Relaxed structures from a DFT study of an N dangling bond (backed by three Ga) near the interface of HfO2 on GaN(0001)

They can include metastable forms and reference structures, such as a clean host or a free molecule. Learned potentials proposed many of the starting structures, and made any amorphous part.

A periodic cell (Ga75H3Hf36N75O73, charge -1), relaxed in HSE06:
262
Lattice="11.4785 0 0 -0.4415 11.47 0 0.3635 -0.1144 23.3649" pbc="T T T"
N 6.723 0.434 0.082
N 8.929 2.627 0.094
N 5.758 3.42 0.075
N 4.878 6.421 0.146
N 10.263 7.89 0.093
N 0.995 10.273 0.121
N 0.582 1.64 0.157
N 2.561 4.022 0.166
N 10.956 4.744 0.196
N 1.85 7.066 0.211
N 7.013 8.651 0.215
N 4.171 9.36 0.213
N 3.624 0.991 0.329
N 8.003 5.653 0.274
N 9.335 10.955 0.327
Ga 4.359 4.597 0.74
Ga 0.559 8.466 0.719
Ga 8.833 9.099 0.715
Ga 2.817 10.677 0.728
Ga 8.475 0.867 0.791
Ga 5.296 1.625 0.797
Ga 10.722 2.93 0.818
Ga 7.521 3.801 0.786
Ga 1.246 5.292 0.832
Ga 9.825 6.136 0.837
Ga 5.838 10.101 0.842
Ga 2.298 2.183 0.878
Ga 3.561 7.653 0.935
Ga 6.632 6.878 0.957
Ga -0.321 11.427 0.965
N 4.442 4.595 2.739
N 0.505 8.41 2.725
N 8.884 9.152 2.724
N 8.468 0.776 2.756
N 5.387 1.56 2.782
N 2.256 2.281 2.843
N 10.669 3.015 2.796
N 7.569 3.833 2.761
N 1.347 5.34 2.793
N 9.768 6.122 2.794
N 5.826 9.989 2.799
N 2.727 10.662 2.774
N 6.663 6.872 2.859
N 3.58 7.637 2.854
N -0.374 11.438 2.871
Ga 6.703 0.295 3.412
Ga 3.61 0.99 3.353
Ga 8.896 2.55 3.406
Ga 5.789 3.338 3.384
Ga 2.689 4.071 3.402
Ga 11.074 4.814 3.413
Ga 8.014 5.601 3.434
Ga 4.888 6.347 3.441
Ga 1.792 7.125 3.41
Ga 10.221 7.912 3.389
Ga 7.132 8.685 3.408
Ga 4.055 9.439 3.413
Ga 0.983 10.16 3.418
Ga 9.314 10.93 3.401
Ga 0.505 1.766 3.458
N 3.603 0.997 5.341
N 6.702 0.245 5.366
N 0.492 1.769 5.406
N 8.896 2.535 5.376
N 5.803 3.317 5.351
N 2.704 4.075 5.37
N 11.086 4.825 5.383
N 8.009 5.6 5.388
N 4.912 6.362 5.388
N 1.811 7.122 5.378
N 10.213 7.893 5.364
N 7.133 8.656 5.37
N 4.051 9.411 5.375
N 0.948 10.167 5.383
N 9.324 10.933 5.363
Ga 11.533 -0.026 5.991
Ga 8.46 0.744 6.004
Ga 5.367 1.516 5.954
Ga 2.279 2.271 5.964
Ga 10.656 3.048 6.03
Ga 7.569 3.81 5.993
Ga 4.474 4.577 5.988
Ga 1.374 5.338 6.006
Ga 9.777 6.112 6.012
Ga 6.679 6.879 6.01
Ga 3.582 7.636 6.001
Ga 0.492 8.391 6.016
Ga 8.89 9.159 6.021
Ga 5.81 9.929 5.997
Ga 2.722 10.687 5.979
N 11.532 -0.018 7.949
N 5.385 1.494 7.904
N 2.278 2.268 7.919
N 7.583 3.799 7.949
N 4.488 4.572 7.935
N 2.716 10.673 7.935
N 8.466 0.724 7.963
N 10.666 3.047 8.009
N 1.377 5.332 7.979
N 9.773 6.102 7.979
N 6.675 6.875 7.975
N 3.579 7.625 7.967
N 0.483 8.381 7.978
N 8.889 9.157 7.984
N 5.805 9.91 7.951
Ga 3.617 0.997 8.518
Ga 5.803 3.274 8.527
Ga 2.727 4.045 8.537
Ga 6.691 0.214 8.578
Ga 0.53 1.749 8.583
Ga 8.887 2.502 8.579
Ga 11.092 4.846 8.637
Ga 8 5.593 8.585
Ga 4.904 6.353 8.596
Ga 1.818 7.119 8.604
Ga 10.193 7.882 8.642
Ga 7.123 8.661 8.638
Ga 4.044 9.409 8.589
Ga 0.94 10.182 8.551
Ga 9.35 10.929 8.636
N 3.641 0.994 10.441
N 6.702 0.189 10.526
N 5.81 3.251 10.455
N 2.763 4.026 10.476
N 7.977 5.576 10.535
N 4.032 9.408 10.547
N 0.934 10.188 10.486
N 0.56 1.755 10.56
N 8.885 2.473 10.553
N 4.878 6.346 10.564
N 1.798 7.11 10.589
N 10.186 7.873 10.602
N 7.112 8.666 10.594
N 9.373 10.93 10.604
N 11.103 4.849 10.652
Ga 5.393 1.483 11.132
Ga 2.369 2.253 11.105
Ga 10.667 3.019 11.06
Ga 7.543 3.774 11.056
Ga 4.521 4.519 11.128
Ga 1.471 5.269 11.13
Ga 0.468 8.441 11.112
Ga 2.704 10.708 11.067
Ga 11.579 -0.033 11.241
Ga 8.436 0.659 11.177
Ga 6.666 6.88 11.152
Ga 3.566 7.648 11.191
Ga 9.699 6.113 11.298
Ga 8.877 9.151 11.338
Ga 5.769 9.932 11.278
O 5.372 1.261 12.928
O 10.585 2.768 12.909
O 7.508 3.654 12.923
O 2.082 5.264 12.933
H 8.862 9.243 12.893
O 2.507 10.993 12.854
O 2.506 2.33 12.988
O 4.799 4.217 12.953
O 6.411 6.86 12.994
O 0.637 8.618 12.982
O 0.34 0.051 13.113
O 8.301 0.592 13.11
O 9.249 6.233 13.068
O 3.404 7.849 13.075
O 5.651 9.9 13.14
Hf 0.696 1.907 13.947
Hf 8.816 2.45 13.906
Hf 1.535 7.031 13.88
Hf 3.942 0.795 14.126
Hf 6.445 5.071 14.112
Hf 5.152 8.018 14.188
Hf 1.235 10.176 14.334
Hf 3.352 4.342 14.36
O 4.717 6.019 14.63
O 11.432 5.978 14.661
Hf 6.913 11.047 14.666
O 8.953 4.091 15.042
Hf 9.423 6.188 15.009
O 6.846 8.975 14.982
O 1.458 3.427 15.084
O 1.886 0.817 15.161
O 3.089 10.448 15.161
O 10.47 1.819 15.347
O 3.993 2.49 15.402
O 2.414 5.919 15.402
O 5.588 0.37 15.535
O 7.764 1.704 15.545
O 1.446 8.286 15.454
O 7.426 6.284 15.593
O 5.995 4.068 15.799
O -0.125 10.175 15.808
O 8.576 10.711 15.89
O 4.295 8.357 16.106
O 9.704 7.933 16.23
Hf 0.692 4.911 16.286
Hf 10.743 0.191 16.695
Hf 6.028 2.194 16.729
Hf 7.847 8.815 16.686
O 9.971 5.275 16.828
Hf 4.214 10.357 16.846
Hf 2.568 2.124 16.937
Hf 9.349 3.126 16.897
Hf 2.986 7.084 17.012
O 6.269 10.163 17.111
O 2.473 4.226 17.194
Hf 0.032 8.574 17.174
O 4.597 5.817 17.333
O 0.772 6.56 17.443
Hf 6.613 5.452 17.452
O 0.888 1.252 17.604
O 7.52 3.447 17.594
O 11.329 3.603 17.571
O 3.551 0.436 17.715
O 6.87 7.5 17.933
O 2.083 8.868 17.867
O 9.809 1.446 18.025
O 4.325 2.717 18.146
O 10.668 10.206 18.182
O 6.146 0.894 18.345
O 8.237 9.547 18.668
Hf 3.704 4.628 18.83
Hf 10.353 5.64 18.816
O 8.394 5.821 18.787
O 4.466 9.816 18.836
O 2.997 6.634 19.079
O 10.594 7.646 19.088
Hf 11.553 2.351 19.225
O 5.78 4.77 19.249
Hf 6.431 10.542 19.154
O 1.919 3.295 19.43
O 10.062 3.775 19.632
Hf 4.353 1.004 19.677
Hf 2.889 8.882 19.723
Hf 7.894 7.57 19.772
Hf 9.711 10.493 19.946
O 11.486 0.582 20.28
O 8.407 0.156 20.424
O 2.499 10.693 20.423
O 6.48 8.917 20.468
O 5.79 -0.011 20.735
O 5.539 2.43 20.725
O 1.435 7.944 20.906
O 2.793 1.575 21.03
O 3.838 4.691 20.988
O 9.972 5.961 21.028
O 9.109 8.728 20.956
O 4.058 7.902 21.087
Hf 6.103 4.345 21.165
O 1.226 5.255 21.156
O 6.852 6.431 21.185
O 11.218 9.877 21.22
O 11.553 2.861 21.329
O 7.912 3.403 21.263
Hf 10.909 7.819 21.284
Hf 7.119 1.304 21.503
Hf 2.017 3.401 21.544
Hf 2.684 6.446 21.541
Hf 1.526 -0.041 21.607
Hf 9.941 3.981 21.68
Hf 5.779 8.033 22.097
H 8.241 5.784 22.653
H 9.802 10.851 22.683

A periodic cell (Ga150H7Hf72N150O146, charge +1), relaxed in HSE06:
525
Lattice="11.037 11.47 0 -11.92 11.47 0 0.3635 -0.1144 23.3649" pbc="T T T"
N -5.238 11.923 0.049
N -6.165 14.917 0.041
N -2.534 2.621 0.124
N -6.606 6.418 0.108
N -1.24 7.882 0.095
N -10.526 10.275 0.105
N 0.98 10.268 0.117
N 6.267 11.912 0.086
N -2.981 14.09 0.08
N 5.314 14.883 0.09
N 2.113 15.463 0.117
N -0.96 16.206 0.14
N 1.386 18.521 0.123
N -1.681 19.351 0.096
N 0.526 1.633 0.237
N 2.567 4.013 0.192
N -0.501 4.734 0.182
N 4.871 6.432 0.159
N 1.824 7.04 0.159
N -4.499 8.658 0.19
N 6.99 8.656 0.214
N -7.339 9.387 0.192
N 4.151 9.37 0.221
N -8.441 12.549 0.169
N 0.122 13.081 0.182
N -3.481 5.652 0.278
N -2.172 10.949 0.31
N 9.311 10.945 0.336
N -3.929 17.128 0.276
N 3.211 12.471 0.362
Ga 4.369 4.62 0.745
Ga 0.538 8.447 0.71
Ga -2.676 9.097 0.708
Ga -8.713 10.643 0.698
Ga -6.627 13.146 0.721
Ga 3.909 16.071 0.723
Ga 0.098 19.907 0.703
Ga -3.108 20.56 0.726
Ga 1.245 5.294 0.843
Ga -1.659 6.124 0.837
Ga -5.666 10.102 0.819
Ga 2.783 10.621 0.774
Ga -3.466 12.341 0.776
Ga 8.026 12.333 0.808
Ga -1.201 14.398 0.818
Ga -4.385 15.274 0.768
Ga 7.083 15.279 0.793
Ga 0.806 16.757 0.784
Ga -2.101 17.586 0.825
Ga -0.772 2.939 0.891
Ga -4.863 6.882 0.94
Ga 3.535 7.643 0.921
Ga 5.827 10.098 0.854
Ga 4.934 13.125 0.867
Ga 1.791 13.692 0.905
Ga 3.095 19.117 0.875
Ga 2.171 2.258 0.993
Ga 6.625 6.881 0.964
Ga -11.846 11.416 1.008
Ga -0.356 11.411 0.978
N 4.428 4.603 2.734
N 0.497 8.412 2.711
N -2.613 9.155 2.71
N -8.767 10.707 2.707
N -3.478 12.253 2.736
N -6.602 13.029 2.688
N -4.367 15.298 2.74
N 3.986 16.07 2.72
N 0.059 19.883 2.702
N -3.049 20.623 2.727
N -0.823 3.028 2.838
N -3.921 3.834 2.764
N 1.337 5.344 2.795
N -1.717 6.12 2.789
N -4.829 6.877 2.842
N -7.917 7.647 2.803
N 3.56 7.645 2.84
N -5.671 9.996 2.772
N 5.813 9.994 2.804
N 2.715 10.687 2.763
N 8.013 12.251 2.768
N 4.924 13.031 2.801
N 1.814 13.746 2.836
N -1.256 14.49 2.786
N 0.9 16.808 2.751
N -2.157 17.586 2.778
N 2.236 2.289 2.893
N 6.654 6.876 2.861
N -0.394 11.434 2.875
N -0.834 22.905 2.899
Ga -2.603 2.554 3.433
Ga 2.684 4.096 3.431
Ga -0.413 4.829 3.443
Ga -3.477 5.609 3.433
Ga 4.878 6.359 3.441
Ga 1.78 7.133 3.419
Ga -1.272 7.916 3.383
Ga -4.365 8.69 3.398
Ga 7.121 8.685 3.419
Ga -7.443 9.447 3.373
Ga 4.043 9.443 3.416
Ga -10.506 10.16 3.413
Ga 0.964 10.161 3.423
Ga -2.191 10.931 3.399
Ga 9.292 10.925 3.425
Ga -5.249 11.775 3.376
Ga 6.254 11.763 3.436
Ga -8.331 12.469 3.401
Ga 3.155 12.469 3.41
Ga -3.034 14.023 3.396
Ga -6.149 14.808 3.359
Ga 5.335 14.827 3.397
Ga 2.238 15.551 3.399
Ga -0.847 16.288 3.407
Ga -3.914 17.07 3.427
Ga 4.429 17.83 3.422
Ga 1.343 18.592 3.39
Ga -1.708 19.379 3.382
Ga 0.472 1.763 3.503
Ga 0.047 13.234 3.46
N -7.447 9.423 5.337
N -5.237 11.731 5.329
N -8.327 12.473 5.349
N -6.128 14.785 5.322
N 0.482 1.773 5.431
N 2.695 4.083 5.382
N -0.399 4.833 5.399
N -3.477 5.608 5.384
N 4.902 6.369 5.384
N 1.802 7.128 5.378
N -1.274 7.9 5.354
N -4.359 8.664 5.355
N 7.124 8.663 5.374
N 4.038 9.42 5.371
N 0.943 10.172 5.378
N -2.167 10.94 5.354
N 9.314 10.938 5.377
N 6.252 11.723 5.377
N 3.153 12.472 5.361
N 0.046 13.243 5.399
N -3.03 14.011 5.359
N 8.444 14.01 5.392
N 5.352 14.795 5.352
N 2.254 15.549 5.359
N -0.837 16.3 5.371
N -3.917 17.074 5.377
N 4.458 17.84 5.368
N 1.362 18.595 5.355
N -1.713 19.368 5.353
N 0.505 21.642 5.37
Ga 2.267 2.282 5.985
Ga 4.472 4.583 5.987
Ga 1.366 5.349 6.023
Ga -1.712 6.123 6.02
Ga -4.812 6.887 6.001
Ga 6.673 6.884 6.008
Ga 3.573 7.643 6.006
Ga 0.481 8.398 6.021
Ga -2.6 9.165 6.014
Ga 8.884 9.16 6.028
Ga -5.684 9.94 5.973
Ga 5.8 9.934 6.007
Ga -8.765 10.687 5.989
Ga 2.711 10.688 6
Ga -0.396 11.448 5.991
Ga 11.085 11.442 6.005
Ga -3.474 12.222 5.988
Ga 8.011 12.219 6.025
Ga -6.558 12.994 5.959
Ga 4.921 12.996 5.973
Ga 1.825 13.752 5.977
Ga -1.271 14.524 6.024
Ga -4.358 15.284 5.979
Ga 7.119 15.291 6.003
Ga 4.022 16.058 5.987
Ga 0.926 16.815 6.003
Ga -2.148 17.586 6.007
Ga 3.13 19.116 5.986
Ga 0.045 19.863 6.011
Ga -0.835 3.057 6.051
N 2.274 2.278 7.929
N 4.486 4.58 7.931
N -5.683 9.921 7.926
N -8.768 10.685 7.937
N 2.709 10.682 7.948
N -0.388 11.458 7.946
N -3.46 12.203 7.945
N -6.542 12.973 7.897
N 4.937 12.973 7.913
N 1.833 13.747 7.923
N -4.34 15.278 7.933
N 4.04 16.051 7.931
N -0.816 3.054 8.022
N 1.374 5.342 7.987
N -1.71 6.112 7.984
N -4.809 6.882 7.964
N 6.673 6.884 7.97
N 3.572 7.635 7.966
N 0.479 8.389 7.979
N -2.594 9.163 7.973
N 8.889 9.163 7.986
N 5.797 9.92 7.955
N 11.09 11.458 7.957
N 8.02 12.201 7.979
N -1.255 14.525 7.999
N 7.138 15.278 7.956
N 0.933 16.812 7.972
N -2.149 17.581 7.972
N 3.131 19.107 7.951
N 0.039 19.861 7.971
Ga 2.725 4.057 8.543
Ga -8.306 12.478 8.526
Ga 3.171 12.477 8.532
Ga -6.114 14.752 8.519
Ga 5.358 14.754 8.533
Ga 2.28 15.526 8.54
Ga 0.528 1.756 8.597
Ga -0.391 4.855 8.645
Ga -3.484 5.604 8.587
Ga 4.902 6.365 8.59
Ga 1.813 7.13 8.61
Ga -1.289 7.893 8.647
Ga -4.361 8.671 8.62
Ga 7.121 8.671 8.636
Ga -7.438 9.417 8.581
Ga 4.039 9.416 8.598
Ga 0.933 10.186 8.567
Ga -2.133 10.937 8.622
Ga 9.35 10.934 8.645
Ga -5.233 11.691 8.563
Ga 6.243 11.694 8.589
Ga 0.085 13.226 8.584
Ga -3.034 13.982 8.566
Ga 8.443 13.981 8.593
Ga -0.831 16.324 8.632
Ga -3.922 17.072 8.578
Ga 4.457 17.834 8.586
Ga 1.373 18.599 8.599
Ga -1.727 19.357 8.645
Ga 0.494 21.657 8.562
N -8.279 12.483 10.45
N -6.1 14.729 10.443
N 2.765 4.042 10.482
N -3.5 5.589 10.539
N -7.448 9.42 10.54
N 0.933 10.186 10.507
N -5.218 11.67 10.507
N 6.255 11.673 10.536
N 3.198 12.477 10.456
N -3.028 13.957 10.541
N 5.371 14.729 10.459
N 2.319 15.508 10.478
N -3.942 17.061 10.531
N 0.492 21.668 10.499
N 0.567 1.764 10.574
N 4.879 6.362 10.557
N 1.798 7.116 10.593
N -1.292 7.884 10.608
N -4.367 8.677 10.574
N 7.115 8.683 10.59
N 4.029 9.415 10.555
N -2.102 10.937 10.588
N 9.381 10.938 10.612
N 0.123 13.23 10.56
N 8.451 13.953 10.57
N -0.817 16.328 10.647
N 4.435 17.828 10.554
N 1.356 18.59 10.585
N -1.731 19.351 10.607
N -0.373 4.855 10.657
Ga -4.369 15.257 11.045
Ga 2.37 2.272 11.12
Ga -0.803 3.027 11.079
Ga 4.533 4.532 11.097
Ga 1.468 5.282 11.132
Ga -4.815 6.895 11.138
Ga 6.667 6.899 11.135
Ga 0.469 8.438 11.139
Ga -8.772 10.721 11.065
Ga 2.705 10.718 11.075
Ga -3.478 12.142 11.144
Ga -6.519 12.964 11.123
Ga 1.927 13.737 11.115
Ga -1.245 14.497 11.058
Ga 7.104 15.255 11.054
Ga 4.08 16.002 11.113
Ga 1.025 16.752 11.129
Ga 0.029 19.919 11.122
Ga 3.561 7.656 11.196
Ga -0.343 11.445 11.242
Ga 7.997 12.135 11.171
Ga 4.949 12.965 11.153
Ga 3.124 19.129 11.18
Ga -1.774 6.122 11.295
Ga -2.606 9.165 11.326
Ga 8.88 9.16 11.341
Ga -5.705 9.942 11.254
Ga 5.769 9.942 11.274
Ga 11.142 11.45 11.26
Ga -2.219 17.592 11.298
O -8.975 11.032 12.849
O -0.865 2.772 12.935
H 8.861 9.245 12.897
H -2.642 9.264 12.883
O 2.516 11.003 12.866
O -6.531 12.745 12.922
O -1.312 14.244 12.908
O 7.081 15.133 12.927
O -4.392 15.153 12.918
O -7.096 15.699 12.923
O 4.359 15.69 12.939
O 1.627 16.736 12.942
O 2.5 2.407 13.019
O 2.065 5.253 12.958
O -5.063 6.878 12.984
O 6.412 6.901 12.982
O 0.649 8.566 13.024
O 4.919 12.751 12.953
O 2.071 13.837 13.011
O 0.211 20.097 12.997
O -2.168 6.22 13.077
O 3.39 7.848 13.087
O -5.811 9.917 13.117
O 5.642 9.917 13.139
O -0.092 11.523 13.116
O -11.568 11.551 13.142
O -3.597 12.078 13.067
O 7.869 12.057 13.104
O -2.657 17.701 13.078
O 2.963 19.327 13.07
Hf 1.551 7.002 13.944
Hf -3.092 13.935 13.882
Hf 8.379 13.92 13.892
Hf 1.111 18.51 13.897
Hf 0.713 1.92 13.992
Hf 0.263 13.378 13.967
Hf -5.038 5.084 14.086
Hf -7.947 12.258 14.129
Hf -5.477 16.579 14.069
Hf -6.334 8.017 14.179
Hf 5.146 8.042 14.173
Hf 3.484 12.285 14.154
Hf 3.358 4.316 14.299
Hf -10.222 10.184 14.338
Hf 1.249 10.178 14.327
Hf 2.906 15.804 14.332
O 4.703 6.026 14.603
Hf -4.553 11.052 14.586
Hf 6.906 11.061 14.646
O 4.277 17.491 14.618
O -0.463 17.45 14.682
O -0.001 5.932 14.751
Hf -2.022 6.151 15.012
O -4.657 8.983 14.976
O 6.844 8.991 14.973
O -2.892 15.552 15.046
Hf -2.466 17.637 15.011
O -2.478 4.061 15.054
O -8.346 10.416 15.123
O 1.428 12.254 15.149
O 3.093 10.442 15.174
O -9.982 12.274 15.158
O 1.062 14.87 15.169
O 1.52 3.371 15.256
O -1.434 13.266 15.347
O -0.984 1.819 15.389
O -7.882 13.985 15.384
O 1.992 17.382 15.42
O 2.443 5.801 15.522
O 1.512 8.229 15.516
O -6.298 11.82 15.511
O 5.142 11.849 15.536
O -4.136 13.165 15.494
O 7.337 13.153 15.524
O 3.538 13.976 15.454
O 1.011 19.752 15.483
O -4.024 6.255 15.554
O -4.464 17.767 15.573
O -0.125 10.102 15.792
O 5.587 15.535 15.777
O -5.856 15.552 15.756
O -0.539 21.658 15.832
O -2.906 10.7 15.853
O 8.576 10.706 15.904
O -7.187 8.341 16.121
O 4.317 8.372 16.116
O -1.765 7.907 16.209
O -2.211 19.395 16.249
Hf 0.276 16.395 16.313
Hf 0.708 4.891 16.414
Hf -3.603 8.838 16.64
Hf 7.832 8.8 16.668
Hf -1.148 11.621 16.662
Hf 10.275 11.629 16.691
Hf -5.855 13.68 16.665
Hf 5.566 13.67 16.693
Hf -7.232 10.343 16.819
Hf -2.117 3.111 16.896
O -1.515 5.238 16.866
Hf 4.209 10.392 16.856
Hf -9.319 13.586 16.918
Hf -2.509 14.577 16.886
O -1.893 16.704 16.863
Hf 3.009 7.132 17.004
Hf 2.084 13.673 17.034
Hf 2.545 18.561 17.04
O -5.215 10.113 17.147
O 6.255 10.153 17.123
Hf 0.012 8.533 17.176
Hf -0.418 20.046 17.19
O 4.613 5.756 17.291
O 2.023 15.81 17.328
O 4.226 17.318 17.334
Hf -4.797 5.428 17.418
Hf -5.244 16.896 17.404
O 0.763 6.552 17.535
O -0.486 14.983 17.529
O 0.317 18.043 17.493
O 0.897 1.279 17.609
O 2.305 4.085 17.626
O -8.321 11.93 17.626
O 0.443 12.613 17.577
O -4.349 14.907 17.562
O 7.099 14.879 17.58
O 3.11 11.966 17.717
O -0.193 3.644 17.755
O -4.505 7.454 17.875
O 6.856 7.475 17.904
O 2.044 8.862 17.895
O 1.624 20.344 17.897
O -2.088 12.871 18.016
O 9.409 12.89 18.082
O -7.479 14.257 18.052
O 3.982 14.262 18.101
O -0.813 10.149 18.177
O -1.272 21.681 18.208
O 5.666 12.347 18.338
O -5.767 12.366 18.308
O -3.238 9.536 18.654
O 8.195 9.52 18.674
Hf 3.852 4.709 18.837
O 4.424 9.786 18.831
O -7.06 9.886 18.848
Hf 3.394 16.162 18.81
Hf -1.529 17.13 18.844
O -3.491 17.3 18.791
Hf -1.141 5.51 18.903
O -3.091 5.703 18.877
O 3.125 6.69 19.064
O -1.103 7.557 19.125
O 2.63 18.151 19.107
O -1.367 19.142 19.114
Hf -5.054 10.528 19.154
Hf 6.375 10.53 19.159
Hf -0.378 13.718 19.18
O -6.025 16.284 19.232
O 5.424 16.269 19.248
Hf 0.038 2.202 19.251
O 1.669 14.273 19.328
Hf -7.508 12.574 19.534
Hf 3.897 12.586 19.624
O -1.804 15.216 19.586
Hf -3.532 7.558 19.693
Hf 2.857 8.886 19.73
Hf -8.634 9.005 19.745
Hf -4.07 19.032 19.74
O -1.432 3.617 19.751
Hf -1.789 10.442 19.933
O -9.414 13.651 19.878
Hf 9.636 10.43 19.955
O -0.495 12.013 20.306
O -0.157 0.554 20.39
O -5.016 8.869 20.39
O 2.383 10.674 20.393
O -9.124 10.843 20.368
O -3.512 11.599 20.398
O 7.907 11.587 20.419
O 6.417 8.897 20.457
O 1.562 4.954 20.724
O -6.135 11.488 20.704
O 5.273 11.497 20.727
O -6.343 13.931 20.666
O 5.108 13.942 20.703
O 1.356 7.774 20.832
O 0.886 16.622 20.851
O 0.942 19.408 20.854
O 4.017 4.681 21.022
O -2.42 8.723 20.996
O 3.45 16.156 20.955
O -1.877 17.376 21.043
O -2.866 20.159 20.977
O -1.332 5.829 21.099
O -7.47 7.984 21.11
O -4.582 6.44 21.181
O 3.992 7.891 21.155
O -0.258 9.818 21.197
O -3.95 14.842 21.245
Hf -5.739 15.838 21.158
Hf 5.733 15.846 21.163
O -5.058 17.908 21.202
O 0.284 2.844 21.316
Hf -0.634 7.795 21.297
O 2.49 12.95 21.297
O -0.265 14.307 21.273
O 7.483 14.839 21.312
Hf -1.051 19.276 21.295
O -0.748 21.323 21.259
Hf -4.783 12.769 21.447
Hf 1.676 14.825 21.447
Hf 2.227 17.925 21.402
Hf 2.68 6.398 21.48
Hf 6.654 12.775 21.484
Hf 2.242 3.27 21.567
Hf 1.015 11.397 21.608
Hf -1.918 15.398 21.645
Hf -1.451 3.869 21.747
Hf -10.504 11.396 21.656
Hf -5.685 8.017 22.041
Hf 5.764 8.025 22.108
O -8.606 12.693 22.179
H -3.219 5.76 22.65
H 9.774 10.848 22.692
H -1.712 10.851 22.666
H 3.519 12.462 22.711
H -3.667 17.252 22.651
